Relaxed structures: P42/nmc ZrO2(001) on I41/a ZrGeO4(001)

2 cells of ZrO2(001) on 1 of ZrGeO4(001), with [1-10] along [100]; the film is strained by −4.3% and −4.3% in the plane and +2.3% along its normal. The learned potential PET-MAD placed the film on the substrate, for up to three pairs of terminations. DFT then relaxed up to 6 Å on each side of the interface, with the rest of the substrate held and the rest of the film rigid, and the same atoms of each slab alone.

The interface (7 Ge, 56 O and 21 Zr atoms), relaxed in r2SCAN+rVV10:
84
Lattice="4.8685 0 0 0 4.8685 0 0 0 50.4" pbc="T T F"
O 1.043 1.234 6.998
O 3.822 3.633 6.998
Ge 0 4.867 7.732
Zr 2.433 2.433 7.959
O 3.622 0.885 8.67
O 1.246 3.982 8.67
O 1.318 1.591 9.7
O 3.55 3.276 9.7
Ge 0 2.434 10.524
Zr 2.434 4.867 10.515
O 4.026 1.128 11.376
O 0.843 3.741 11.375
O 1.594 1.137 12.297
O 3.275 3.732 12.297
Zr 0 0 13.165
Ge 2.434 2.434 13.165
O 3.732 1.594 14.033
O 1.137 3.275 14.033
O 1.137 0.84 14.935
O 3.732 4.028 14.935
Ge 2.434 0 15.803
Zr 0 2.434 15.803
O 3.275 1.297 16.671
O 1.594 3.571 16.671
O 0.84 1.297 17.574
O 4.028 3.571 17.574
Ge 0 0 18.442
Zr 2.434 2.434 18.442
O 3.571 0.84 19.309
O 1.297 4.028 19.309
O 1.286 1.594 20.204
O 3.582 3.275 20.204
Zr 2.434 0 21.073
Ge 0 2.434 21.086
O 4.015 1.148 21.959
O 0.853 3.721 21.959
O 1.565 1.173 22.806
O 3.304 3.695 22.806
Zr 0 0 23.708
Ge 2.434 2.434 23.685
O 3.542 1.469 24.659
O 1.327 3.4 24.659
O 0.988 0.943 25.372
O 3.881 3.926 25.372
Zr 0 2.435 26.334
Zr 2.434 0 26.39
O 3.631 1.248 27.422
O 1.238 3.621 27.422
O 1.214 1.211 27.967
O 3.654 3.659 27.967
Zr 0 0.001 29.029
Zr 2.434 2.435 29.037
O 3.655 1.212 30.105
O 1.213 3.658 30.105
O 1.224 1.226 30.625
O 3.644 3.644 30.625
Zr 2.434 0.001 31.699
Zr 0 2.436 31.699
O 3.654 1.216 32.779
O 1.219 3.65 32.779
O 1.22 1.215 33.283
O 3.655 3.65 33.283
Zr 0 0.001 34.361
Zr 2.434 2.435 34.361
O 3.653 1.218 35.441
O 1.219 3.652 35.441
O 1.217 1.218 35.943
O 3.651 3.652 35.943
Zr 2.434 0.001 37.022
Zr 0 2.436 37.022
O 3.656 1.213 38.08
O 1.222 3.647 38.08
O 1.222 1.214 38.645
O 3.656 3.648 38.645
Zr 4.867 0.001 39.699
Zr 2.432 2.436 39.699
O 3.659 1.226 40.73
O 1.225 3.661 40.73
O 1.226 1.226 41.401
O 3.66 3.661 41.401
Zr 2.442 0.009 42.409
Zr 0.008 2.443 42.409
O 3.661 1.223 43.425
O 1.227 3.658 43.425

The strained slab of P42/nmc ZrO2(001) alone (28 O and 14 Zr atoms), relaxed in r2SCAN+rVV10:
42
Lattice="4.8685 0 0 0 4.8685 0 0 0 32" pbc="T T F"
O 1.216 1.219 6.94
O 3.65 3.653 6.94
Zr 2.432 0.001 7.945
Zr 4.866 2.435 7.945
O 3.651 1.216 8.954
O 1.216 3.651 8.954
O 1.216 1.216 9.627
O 3.65 3.651 9.627
Zr 4.865 0.001 10.66
Zr 2.431 2.435 10.66
O 3.648 1.218 11.715
O 1.214 3.652 11.715
O 1.214 1.218 12.276
O 3.648 3.652 12.276
Zr 4.863 2.433 13.339
Zr 2.429 4.868 13.339
O 3.648 1.214 14.418
O 1.214 3.648 14.418
O 1.215 1.213 14.922
O 3.65 3.648 14.922
Zr 2.429 2.433 16
Zr 4.864 4.867 16
O 3.648 1.216 17.08
O 1.214 3.65 17.08
O 1.212 1.216 17.582
O 3.646 3.65 17.582
Zr 4.863 2.433 18.661
Zr 2.429 4.868 18.661
O 3.651 1.211 19.719
O 1.217 3.645 19.719
O 1.217 1.212 20.284
O 3.651 3.646 20.284
Zr 2.427 2.434 21.338
Zr 4.861 4.868 21.338
O 3.654 1.224 22.37
O 1.22 3.659 22.37
O 1.22 1.224 23.04
O 3.655 3.659 23.04
Zr 2.437 0.007 24.048
Zr 0.002 2.441 24.048
O 3.656 1.221 25.064
O 1.222 3.656 25.064
